Relaxed structures from a DFT study of Mn on C's site in C (Fd-3m)

They can include metastable forms and reference structures, such as a clean host or a free molecule. Learned potentials proposed many of the starting structures, and made any amorphous part.

A periodic cell (C255Mn, charge +1, net moment 2 μB), relaxed in DD-r2SCAN (17.3% exact exchange):
256
Lattice="-7.0913 7.0913 7.0913 7.0913 -7.0913 7.0913 7.0913 7.0913 -7.0913" pbc="T T T"
C 6.202 6.203 -6.201
C 7.087 5.32 -5.317
C 5.317 7.091 -5.315
C 6.202 4.432 -4.431
C 4.431 6.205 -4.43
C 3.547 3.546 -3.545
C 7.087 3.546 -3.546
C 5.317 5.318 -3.545
C 3.547 7.094 -3.545
C 2.664 2.661 -2.657
C 9.737 2.659 -2.659
C 4.432 4.432 -2.659
C 7.973 4.434 -2.661
C 2.665 6.211 -2.658
C 6.203 6.205 -2.66
C 4.432 7.979 -2.66
C 3.547 1.773 -1.772
C 7.087 1.772 -1.772
C 5.318 3.543 -1.775
C 8.858 3.546 -1.771
C 1.783 3.551 -1.767
C 3.548 5.32 -1.773
C 7.089 5.317 -1.776
C 1.773 7.094 -1.773
C 5.318 7.091 -1.775
C 3.544 8.865 -1.775
C 10.605 1.767 -1.742
C 2.662 0.888 -0.884
C 6.202 0.887 -0.886
C 9.723 0.881 -0.86
C 0.911 2.664 -0.86
C 4.432 2.659 -0.886
C 7.973 2.657 -0.884
C 2.665 4.436 -0.882
C 6.204 4.425 -0.893
C 0.889 6.211 -0.882
C 4.433 6.203 -0.89
C 2.656 7.98 -0.89
C 0 -0.001 0.005
C 3.545 0.003 -0.001
C 7.087 0.001 0.002
C 10.63 -0.006 0.012
C 1.784 1.774 0.013
C 5.317 1.773 0
C 8.851 1.772 0.013
C 3.548 3.545 0.002
C 7.089 3.542 -0.001
C 0.004 3.551 0.012
C 1.774 5.321 0.003
C 5.318 5.306 -0.012
C -0.002 7.094 0.002
C 3.544 7.09 -0.004
C 1.759 8.865 -0.012
C 2.654 -0.88 0.883
C 6.202 -0.883 0.885
C 9.746 -0.89 0.894
C 0.887 0.888 0.891
C 4.431 0.888 0.887
C 7.97 0.886 0.893
C 11.52 0.884 0.893
C -0.886 2.661 0.893
C 2.665 2.66 0.894
C 6.203 2.658 0.887
C 9.748 2.657 0.891
C 0.889 4.436 0.894
C 4.433 4.428 0.885
C 7.98 4.425 0.883
C -0.887 6.211 0.893
C 2.659 6.206 0.888
C 6.209 6.179 0.861
C 0.881 7.98 0.885
C 4.431 7.978 0.874
C 2.632 9.756 0.861
C 0.878 11.527 0.883
C 5.322 7.061 1.743
C 3.514 8.869 1.743
C 3.539 -1.761 1.768
C 7.091 -1.768 1.772
C 10.636 -1.775 1.776
C 1.77 0.003 1.774
C 5.317 0.003 1.773
C 8.861 0.001 1.776
C -0.001 1.773 1.776
C 3.547 1.773 1.776
C 7.087 1.772 1.776
C 10.635 1.772 1.776
C -1.774 3.546 1.776
C 1.773 3.545 1.776
C 5.318 3.543 1.773
C 8.865 3.542 1.774
C -0.002 5.32 1.776
C 3.543 5.314 1.772
C 7.096 5.307 1.768
C -1.774 7.094 1.776
C 1.767 7.09 1.772
C -0.004 8.865 1.773
C -1.775 10.634 1.776
C 1.76 10.642 1.768
C 9.753 -2.658 2.662
C 2.632 -2.633 2.655
C 6.203 -2.647 2.66
C 0.879 -0.88 2.659
C 4.429 -0.881 2.658
C 7.978 -0.883 2.662
C -0.889 0.888 2.661
C 2.658 0.888 2.66
C 6.202 0.888 2.661
C 9.749 0.887 2.661
C -2.659 2.658 2.661
C 0.885 2.659 2.661
C 4.432 2.658 2.661
C 7.976 2.658 2.66
C -0.888 4.432 2.661
C 2.656 4.428 2.662
C 6.205 4.426 2.658
C -2.659 6.205 2.66
C 0.881 6.203 2.662
C 4.431 6.192 2.66
C -0.889 7.979 2.661
C 2.645 7.978 2.66
C -2.659 9.749 2.661
C 0.879 9.752 2.658
C 3.514 -3.515 3.541
C 1.759 -1.761 3.545
C 5.317 -1.765 3.546
C 8.875 -1.761 3.547
C -0.004 0.003 3.546
C 3.544 0.003 3.546
C 7.09 0.003 3.547
C -1.774 1.773 3.546
C 1.772 1.773 3.546
C 5.317 1.773 3.546
C 8.863 1.773 3.546
C -3.544 3.543 3.546
C -0.004 3.543 3.547
C 3.544 3.543 3.547
C 7.09 3.543 3.546
C -1.774 5.318 3.546
C 1.759 5.306 3.547
C 5.317 5.311 3.546
C -3.544 7.091 3.546
C -0.004 7.091 3.547
C -1.774 8.864 3.546
C 1.764 8.864 3.546
C 7.121 -3.515 3.551
C 3.514 7.061 3.551
C 4.431 -2.647 4.432
C 8.002 -2.633 4.438
C 2.656 -0.883 4.431
C 6.205 -0.881 4.434
C 0.885 0.887 4.431
C 4.432 0.888 4.431
C 7.976 0.888 4.432
C -0.889 2.658 4.431
C 2.658 2.658 4.432
C 6.202 2.658 4.431
C 9.749 2.659 4.431
C -2.66 4.432 4.431
C 0.879 4.425 4.433
C 4.429 4.426 4.434
C 7.978 4.428 4.431
C -4.429 6.203 4.431
C -0.889 6.205 4.432
C 2.632 6.179 4.438
C 6.203 6.192 4.432
C -2.659 7.979 4.431
C 0.879 7.976 4.434
C -0.889 9.749 4.431
C 6.334 -4.302 4.563
C 4.3 7.847 4.563
C 7.121 -5.313 5.349
C 5.322 -3.515 5.349
C 3.544 -1.768 5.32
C 7.095 -1.761 5.324
C 1.773 0.001 5.316
C 5.318 0.003 5.319
C -0.001 1.772 5.316
C 3.547 1.772 5.316
C 7.087 1.773 5.316
C -1.775 3.546 5.316
C 1.77 3.542 5.318
C 5.317 3.543 5.319
C 8.861 3.545 5.316
C -3.546 5.32 5.316
C -0.004 5.317 5.318
C 3.539 5.307 5.324
C 7.091 5.314 5.32
C -5.315 7.09 5.32
C -1.775 7.094 5.316
C 1.76 7.086 5.324
C 5.312 7.061 5.349
C 6.203 -6.204 6.218
C 4.431 -4.432 6.218
C 2.659 -2.66 6.204
C 6.209 -2.633 6.231
C 0.889 -0.89 6.199
C 4.433 -0.883 6.207
C -0.886 0.885 6.2
C 2.665 0.886 6.199
C 6.203 0.888 6.205
C -2.662 2.661 6.2
C 0.887 2.657 6.201
C 4.431 2.658 6.205
C 7.97 2.66 6.199
C -4.437 4.436 6.199
C -0.89 4.434 6.202
C 2.654 4.425 6.209
C 6.202 4.428 6.207
C -2.661 6.211 6.199
C 0.878 6.201 6.209
C 4.426 6.179 6.231
C 5.317 -5.318 7.1
C 3.544 -3.545 7.096
C 1.774 -1.775 7.09
C 5.318 -1.761 7.104
C 0.004 -0.006 7.08
C 3.548 0.001 7.09
C -1.774 1.773 7.084
C 1.784 1.772 7.08
C 5.317 1.773 7.092
C 0 3.546 7.087
C 3.545 3.542 7.094
C 7.087 3.545 7.09
C -3.552 3.551 7.08
C -5.322 5.321 7.09
C -1.775 5.331 7.08
C 1.769 5.316 7.094
C 5.316 5.306 7.104
C 4.433 -2.658 7.982
C 2.665 -0.89 7.975
C 0.911 0.881 7.952
C 4.432 0.887 7.978
C -0.888 2.659 7.965
C 2.662 2.657 7.977
C 6.202 2.659 7.978
C 0.884 4.431 7.979
C 4.43 4.425 7.985
C -2.666 4.458 7.952
C 0.029 1.768 8.834
C -1.779 3.576 8.834
C 3.548 -1.775 8.865
C 1.783 -0.006 8.859
C 3.547 1.772 8.864
C 1.776 3.546 8.864
C -0.757 0.756 9.621
C -2.791 2.79 9.621
C 0.911 -0.912 9.746
C 2.664 0.884 9.749
C 2.665 -2.666 9.751
C 0.898 2.659 9.751
C 1.784 -1.785 10.636
C 0.029 -0.031 10.632
Mn -1.774 1.773 10.637
C 1.779 1.773 10.637
C 0.898 0.887 11.523
C 0.884 -0.885 13.296

A periodic cell (C255Mn, net moment 1 μB), relaxed in DD-r2SCAN (17.3% exact exchange):
256
Lattice="-7.0913 7.0913 7.0913 7.0913 -7.0913 7.0913 7.0913 7.0913 -7.0913" pbc="T T T"
C 6.203 6.202 -6.199
C 7.088 5.32 -5.317
C 5.317 7.09 -5.315
C 6.203 4.431 -4.431
C 4.432 6.204 -4.43
C 3.546 3.545 -3.545
C 7.09 3.545 -3.546
C 5.318 5.318 -3.545
C 3.547 7.093 -3.545
C 2.662 2.66 -2.657
C 4.432 4.431 -2.66
C 7.975 4.432 -2.661
C 2.664 6.21 -2.659
C 6.204 6.204 -2.661
C 4.432 7.978 -2.661
C 3.546 1.773 -1.772
C 7.089 1.772 -1.772
C 1.782 3.55 -1.766
C 5.319 3.542 -1.776
C 8.862 3.544 -1.773
C 3.548 5.32 -1.774
C 7.091 5.315 -1.777
C 1.773 7.094 -1.774
C 5.319 7.09 -1.776
C 3.544 8.865 -1.776
C 10.605 1.761 -1.735
C 2.662 0.888 -0.884
C 6.203 0.887 -0.886
C 9.724 0.885 -0.857
C 0.912 2.661 -0.857
C 4.433 2.659 -0.886
C 7.974 2.657 -0.884
C 2.664 4.435 -0.883
C 6.204 4.424 -0.894
C 0.889 6.21 -0.883
C 4.433 6.202 -0.891
C 2.656 7.979 -0.891
C 0 0 0.006
C 3.546 0.003 -0.002
C 7.087 0 0.002
C 10.63 -0.006 0.014
C 1.786 1.775 0.015
C 5.318 1.773 0
C 8.85 1.77 0.015
C 3.548 3.545 0.002
C 7.09 3.542 -0.002
C 0.005 3.552 0.014
C 1.775 5.321 0.003
C 5.32 5.305 -0.015
C -0.001 7.094 0.002
C 3.545 7.091 -0.006
C 1.759 8.866 -0.015
C 2.656 -0.881 0.884
C 6.202 -0.883 0.884
C 9.746 -0.89 0.894
C 0.888 0.888 0.892
C 4.432 0.888 0.887
C 7.969 0.886 0.895
C 11.521 0.885 0.893
C -0.885 2.661 0.893
C 2.667 2.659 0.895
C 6.204 2.658 0.887
C 9.747 2.658 0.892
C 0.889 4.436 0.894
C 4.434 4.429 0.884
C 7.98 4.427 0.884
C -0.887 6.213 0.895
C 2.661 6.207 0.887
C 6.206 6.179 0.857
C 0.883 7.98 0.884
C 4.431 7.978 0.872
C -0.888 9.75 0.887
C 2.633 9.752 0.857
C 0.88 11.526 0.884
C 5.33 7.06 1.736
C 3.514 8.876 1.736
C 3.541 -1.763 1.767
C 7.09 -1.771 1.773
C 10.636 -1.776 1.777
C 1.771 0.003 1.774
C 5.317 0.001 1.773
C 8.861 0 1.777
C 0 1.773 1.776
C 3.549 1.774 1.777
C 7.087 1.772 1.777
C 10.635 1.772 1.776
C -1.773 3.546 1.776
C 1.775 3.546 1.777
C 5.319 3.544 1.773
C 8.865 3.543 1.774
C 0 5.321 1.777
C 3.546 5.317 1.773
C 7.095 5.309 1.767
C -1.773 7.095 1.777
C 1.771 7.092 1.773
C -0.002 8.865 1.773
C -1.774 10.633 1.777
C 1.763 10.641 1.767
C 6.201 -2.653 2.658
C 9.752 -2.659 2.661
C 2.637 -2.638 2.657
C 0.88 -0.881 2.66
C 4.43 -0.883 2.658
C 7.977 -0.884 2.661
C -0.888 0.887 2.661
C 2.66 0.887 2.66
C 6.203 0.887 2.661
C 9.749 0.886 2.661
C -2.659 2.658 2.661
C 0.887 2.659 2.661
C 4.433 2.659 2.661
C 7.976 2.658 2.66
C -0.887 4.433 2.661
C 2.658 4.43 2.661
C 6.206 4.429 2.658
C -2.659 6.206 2.66
C 0.884 6.205 2.661
C 4.435 6.199 2.658
C -0.888 7.979 2.661
C 2.652 7.981 2.658
C -2.659 9.749 2.661
C 0.883 9.752 2.658
C 3.521 -3.522 3.537
C 1.762 -1.763 3.544
C 5.318 -1.77 3.546
C 8.874 -1.763 3.548
C -0.003 0.002 3.545
C 3.546 0.001 3.545
C 7.09 0.001 3.547
C -1.773 1.773 3.546
C 1.773 1.773 3.546
C 5.318 1.773 3.546
C 8.863 1.773 3.546
C -3.544 3.543 3.545
C -0.003 3.543 3.547
C 3.546 3.544 3.547
C 7.09 3.544 3.545
C -1.773 5.319 3.546
C 1.762 5.308 3.548
C 5.318 5.315 3.546
C -3.545 7.092 3.545
C -0.002 7.092 3.547
C -1.773 8.864 3.546
C 1.769 8.864 3.546
C 7.114 -3.522 3.555
C 3.521 7.068 3.555
C 4.435 -2.653 4.433
C 7.999 -2.638 4.434
C 2.658 -0.884 4.43
C 6.206 -0.883 4.434
C 0.887 0.886 4.43
C 4.433 0.887 4.431
C 7.976 0.887 4.431
C -0.888 2.658 4.431
C 2.66 2.658 4.431
C 6.203 2.659 4.431
C 9.749 2.659 4.43
C -2.66 4.433 4.43
C 0.88 4.427 4.432
C 4.43 4.429 4.434
C 7.977 4.43 4.43
C -4.431 6.205 4.43
C -0.888 6.206 4.431
C 2.637 6.183 4.434
C 6.201 6.199 4.433
C -2.659 7.979 4.431
C 0.883 7.976 4.434
C -0.888 9.749 4.431
C 2.652 9.747 4.433
C 6.323 -4.314 4.561
C 4.313 7.859 4.561
C 3.546 -1.771 5.319
C 7.095 -1.763 5.325
C 1.775 0 5.315
C 5.319 0.001 5.319
C 0 1.772 5.315
C 3.549 1.772 5.315
C 7.087 1.774 5.315
C -1.774 3.546 5.315
C 1.771 3.543 5.317
C 5.317 3.544 5.319
C 8.861 3.546 5.315
C -3.546 5.321 5.315
C -0.003 5.317 5.317
C 3.541 5.309 5.325
C 7.09 5.317 5.319
C -5.317 7.092 5.319
C -1.774 7.095 5.315
C 1.763 7.087 5.325
C 7.122 -5.307 5.356
C 5.33 -3.514 5.356
C 5.306 7.06 5.356
C 6.204 -6.205 6.219
C 4.431 -4.432 6.219
C 2.661 -2.661 6.204
C 6.206 -2.633 6.234
C 0.889 -0.89 6.198
C 4.434 -0.883 6.207
C -0.885 0.885 6.198
C 2.667 0.886 6.197
C 6.204 0.888 6.205
C -2.662 2.661 6.198
C 0.888 2.658 6.2
C 4.432 2.658 6.205
C 7.969 2.659 6.197
C -4.436 4.436 6.198
C -0.888 4.434 6.2
C 2.656 4.427 6.208
C 6.202 4.429 6.207
C -2.66 6.213 6.197
C 0.88 6.202 6.208
C 4.43 6.179 6.234
C 5.318 -5.319 7.1
C 3.545 -3.545 7.097
C 1.775 -1.775 7.089
C 5.32 -1.759 7.106
C 0.005 -0.006 7.078
C 3.548 0 7.089
C -1.773 1.773 7.083
C 1.786 1.77 7.077
C 5.318 1.773 7.092
C 0 3.546 7.086
C 3.546 3.542 7.094
C 7.087 3.545 7.089
C -3.552 3.552 7.078
C -5.321 5.321 7.089
C -1.776 5.332 7.077
C 1.77 5.316 7.094
C 5.316 5.305 7.106
C 0.912 0.885 7.949
C -2.661 4.458 7.949
C 4.433 -2.657 7.983
C 2.664 -0.889 7.975
C 4.433 0.887 7.978
C -0.887 2.659 7.964
C 2.662 2.657 7.976
C 0.884 4.43 7.979
C 4.431 4.424 7.986
C 0.031 1.761 8.827
C -1.785 3.577 8.827
C 3.548 -1.774 8.866
C 1.782 -0.004 8.858
C 3.546 1.772 8.864
C 1.774 3.544 8.864
C -0.769 0.768 9.622
C -2.778 2.778 9.622
C 0.907 -0.908 9.749
C 2.662 0.885 9.749
C 0.892 2.656 9.75
C 2.664 -2.665 9.751
C 1.782 -1.783 10.635
C 0.023 -0.024 10.628
Mn -1.773 1.773 10.637
C 1.775 1.773 10.637
C 0.892 0.89 11.525
C 0.884 -0.885 13.296

A periodic cell (C255Mn, charge -1), relaxed in DD-r2SCAN (17.3% exact exchange):
256
Lattice="-7.0913 7.0913 7.0913 7.0913 -7.0913 7.0913 7.0913 7.0913 -7.0913" pbc="T T T"
C 6.202 6.203 -6.202
C 7.087 5.321 -5.318
C 5.317 7.091 -5.317
C 6.203 4.432 -4.431
C 4.432 6.205 -4.431
C 3.546 3.546 -3.545
C 7.089 3.546 -3.546
C 5.318 5.318 -3.545
C 3.549 7.095 -3.544
C 2.661 2.661 -2.658
C 4.433 4.432 -2.66
C 7.974 4.434 -2.661
C 2.667 6.213 -2.66
C 6.204 6.205 -2.66
C 4.433 7.979 -2.66
C 2.659 9.75 -2.66
C 3.546 1.774 -1.773
C 7.089 1.772 -1.773
C 5.319 3.542 -1.777
C 8.862 3.544 -1.774
C 1.783 3.551 -1.767
C 3.549 5.321 -1.773
C 7.091 5.316 -1.776
C 1.775 7.095 -1.773
C 5.319 7.091 -1.774
C 3.545 8.865 -1.774
C 10.606 1.756 -1.742
C 2.662 0.888 -0.885
C 6.203 0.887 -0.887
C 9.724 0.887 -0.86
C 0.912 2.658 -0.86
C 4.433 2.659 -0.887
C 7.974 2.657 -0.885
C 2.665 4.435 -0.883
C 6.204 4.424 -0.894
C 0.889 6.211 -0.883
C 4.433 6.203 -0.889
C 2.657 7.979 -0.889
C -0.002 0.002 0.002
C 3.545 0.004 -0.002
C 7.087 0 0.003
C 10.631 -0.006 0.011
C 1.786 1.776 0.014
C 5.318 1.773 0
C 8.849 1.769 0.014
C 3.549 3.545 0.003
C 7.091 3.542 -0.002
C 0.005 3.551 0.011
C 1.775 5.321 0.003
C 5.321 5.304 -0.014
C -0.001 7.095 0.003
C 3.547 7.093 -0.001
C 1.758 8.868 -0.014
C 2.656 -0.881 0.884
C 6.202 -0.883 0.885
C 9.747 -0.889 0.893
C 0.888 0.888 0.89
C 4.432 0.887 0.887
C 7.969 0.887 0.895
C 11.521 0.885 0.889
C -0.886 2.66 0.889
C 2.667 2.659 0.895
C 6.204 2.658 0.887
C 9.748 2.657 0.89
C 0.889 4.435 0.893
C 4.433 4.429 0.885
C 7.98 4.426 0.884
C -0.888 6.213 0.895
C 2.661 6.207 0.889
C 6.204 6.178 0.86
C 0.883 7.979 0.885
C 4.433 7.979 0.882
C -0.888 9.75 0.887
C 2.632 9.75 0.86
C 0.88 11.526 0.884
C 5.334 7.061 1.742
C 3.514 8.881 1.742
C 3.539 -1.762 1.767
C 7.089 -1.771 1.775
C 10.637 -1.775 1.777
C 1.77 0.004 1.773
C 5.317 0.001 1.773
C 8.861 0 1.777
C -0.001 1.774 1.774
C 3.549 1.774 1.777
C 7.087 1.772 1.777
C 10.636 1.772 1.774
C -1.773 3.546 1.774
C 1.775 3.545 1.777
C 5.319 3.544 1.773
C 8.866 3.542 1.773
C -0.001 5.321 1.777
C 3.547 5.317 1.775
C 7.096 5.308 1.767
C -1.772 7.095 1.777
C 1.771 7.093 1.775
C -0.002 8.865 1.773
C -1.774 10.633 1.777
C 1.762 10.643 1.767
C 6.203 -2.654 2.661
C 9.753 -2.658 2.661
C 2.632 -2.633 2.66
C 0.878 -0.878 2.66
C 4.43 -0.884 2.658
C 7.979 -0.883 2.661
C -0.889 0.888 2.66
C 2.659 0.887 2.66
C 6.203 0.887 2.661
C 9.75 0.887 2.661
C -2.658 2.658 2.66
C 0.885 2.659 2.661
C 4.433 2.658 2.661
C 7.977 2.658 2.66
C -0.888 4.432 2.661
C 2.657 4.429 2.661
C 6.206 4.429 2.658
C -2.659 6.205 2.66
C 0.883 6.203 2.661
C 4.433 6.2 2.661
C -0.888 7.979 2.661
C 2.654 7.979 2.661
C -2.659 9.749 2.661
C 0.883 9.752 2.658
C 3.514 -3.515 3.529
C 1.758 -1.759 3.542
C 5.318 -1.771 3.546
C 8.878 -1.759 3.549
C -0.005 0.004 3.545
C 3.545 0.001 3.545
C 7.091 0.001 3.547
C -1.773 1.773 3.546
C 1.772 1.773 3.546
C 5.318 1.773 3.546
C 8.864 1.773 3.546
C -3.542 3.542 3.545
C -0.004 3.542 3.547
C 3.545 3.544 3.547
C 7.091 3.544 3.545
C -1.773 5.318 3.546
C 1.758 5.304 3.549
C 5.318 5.317 3.546
C -3.545 7.091 3.545
C -0.002 7.091 3.547
C -1.773 8.864 3.546
C 1.77 8.864 3.546
C 7.121 -3.515 3.562
C 3.514 7.061 3.562
C 4.433 -2.654 4.431
C 8.004 -2.633 4.432
C 2.657 -0.883 4.43
C 6.206 -0.884 4.434
C 0.885 0.887 4.431
C 4.433 0.887 4.431
C 7.977 0.887 4.432
C -0.889 2.658 4.432
C 2.659 2.658 4.432
C 6.203 2.658 4.431
C -2.659 4.432 4.431
C 0.878 4.424 4.432
C 4.43 4.429 4.434
C 7.979 4.429 4.43
C -4.43 6.203 4.43
C -0.888 6.205 4.432
C 2.632 6.178 4.432
C 6.203 6.2 4.431
C -2.659 7.979 4.431
C 0.883 7.976 4.434
C -0.888 9.749 4.431
C 2.654 9.749 4.431
C 6.323 -4.313 4.551
C 4.313 7.859 4.551
C 7.121 -5.302 5.349
C 5.334 -3.515 5.349
C 3.547 -1.771 5.317
C 7.096 -1.762 5.324
C 1.775 0 5.315
C 5.319 0.001 5.319
C -0.001 1.772 5.317
C 3.549 1.772 5.315
C 7.087 1.774 5.315
C -1.774 3.546 5.317
C 1.77 3.542 5.318
C 5.317 3.544 5.319
C 8.861 3.545 5.315
C -3.546 5.321 5.315
C -0.004 5.316 5.318
C 3.539 5.308 5.324
C 7.089 5.317 5.317
C -5.317 7.093 5.317
C -1.774 7.095 5.315
C 1.762 7.086 5.324
C 5.301 7.06 5.349
C 6.203 -6.204 6.21
C 4.433 -4.434 6.21
C 2.661 -2.661 6.203
C 6.204 -2.633 6.231
C 0.889 -0.889 6.199
C 4.433 -0.883 6.207
C -0.886 0.885 6.202
C 2.667 0.887 6.197
C 6.204 0.887 6.205
C -2.661 2.661 6.202
C 0.888 2.657 6.202
C 4.432 2.658 6.205
C 7.969 2.659 6.197
C -4.436 4.435 6.199
C -0.889 4.434 6.202
C 2.656 4.426 6.208
C 6.202 4.429 6.207
C -2.659 6.213 6.197
C 0.88 6.202 6.208
C 4.432 6.178 6.231
C 5.318 -5.319 7.093
C 3.547 -3.547 7.093
C 1.775 -1.776 7.089
C 5.321 -1.759 7.106
C 0.005 -0.006 7.081
C 3.549 0 7.089
C -1.773 1.773 7.09
C 1.786 1.769 7.077
C 5.318 1.773 7.091
C -0.002 3.544 7.09
C 3.545 3.542 7.094
C 7.087 3.545 7.089
C -3.552 3.551 7.081
C -5.322 5.321 7.089
C -1.777 5.333 7.077
C 1.769 5.315 7.094
C 5.314 5.304 7.106
C 4.433 -2.658 7.981
C 2.665 -0.889 7.975
C 0.912 0.887 7.951
C 4.433 0.887 7.978
C -0.888 2.658 7.973
C 2.662 2.657 7.976
C 0.884 4.43 7.98
C 4.432 4.424 7.986
C -2.659 4.458 7.951
C 0.03 1.756 8.834
C -1.79 3.576 8.834
C 3.549 -1.775 8.865
C 1.783 -0.006 8.859
C 3.546 1.772 8.864
C 1.774 3.544 8.866
C -0.768 0.768 9.632
C -2.779 2.778 9.632
C 2.661 0.885 9.749
C 2.667 -2.667 9.751
C 0.912 -0.913 9.751
C 0.891 2.658 9.752
C 1.786 -1.787 10.634
C 0.03 -0.031 10.621
Mn -1.773 1.773 10.637
C 1.774 1.773 10.637
C 0.891 0.888 11.522
C 0.884 -0.884 13.294
